Relaxed structures from a DFT study of gaseous WEtF5; name: ethylpentafluorotungsten

They can include metastable forms and fragments. An ion may have rearranged or come apart. Learned potentials proposed many of the starting structures.

The cation of WEtF5 (2 C, 5 F, 5 H and 1 W atoms, charge +1, doublet), relaxed in ωB97X-D3(BJ):
13
pbc="F F F"
W 0.214 1.561 0.26
C 0.268 -1.74 -0.448
C -0.739 -0.788 0.051
H 0.57 -1.564 -1.49
H 1.141 -1.847 0.214
H -0.246 -2.731 -0.432
H -0.999 -0.814 1.12
H -1.544 -0.464 -0.627
F 1.21 0.982 -1.137
F 0.949 3.186 0.451
F -1.024 1.631 1.578
F 1.306 0.643 1.378
F -1.106 1.945 -0.917

The anion of WEtF5 (2 C, 5 F, 5 H and 1 W atoms, charge -1, doublet), relaxed in ωB97X-D3(BJ):
13
pbc="F F F"
W 0.117 1.358 0.258
C 0.288 -1.754 -0.282
C -0.714 -0.609 -0.12
H 0.965 -1.558 -1.131
H 0.921 -1.859 0.614
H -0.201 -2.731 -0.467
H -1.387 -0.807 0.738
H -1.37 -0.539 -1.007
F 0.99 1.058 -1.375
F 1.014 3.112 0.208
F -0.782 1.553 1.884
F 1.566 0.623 1.29
F -1.407 2.153 -0.609

The neutral form of WEtF4 (2 C, 4 F, 5 H and 1 W atoms, doublet), relaxed in ωB97X-D3(BJ):
12
pbc="F F F"
W 1.015 0.173 1.09
C -0.699 -0.319 -1.441
C -0.761 0.097 0.024
H -0.06 0.35 -2.017
H -0.3 -1.329 -1.547
H -1.701 -0.304 -1.881
H -1.433 -0.535 0.618
H -1.144 1.121 0.15
F 1.448 -1.54 1.568
F 2.08 -0.005 -0.474
F 1.541 1.922 1.217
F 0.013 0.368 2.693

The cation of WEtF4 (2 C, 4 F, 5 H and 1 W atoms, charge +1, singlet), relaxed in ωB97X-D3(BJ):
12
pbc="F F F"
W 0.94 0.101 0.994
C -0.569 -0.142 -1.347
C -0.923 0.022 0.145
H -0.016 0.712 -1.744
H -0.026 -1.068 -1.55
H -1.513 -0.197 -1.894
H -1.462 -0.836 0.553
H -1.449 0.956 0.359
F 0.887 1.896 0.738
F 0.966 0.302 2.775
F 0.855 -1.705 1.14
F 2.31 -0.042 -0.168
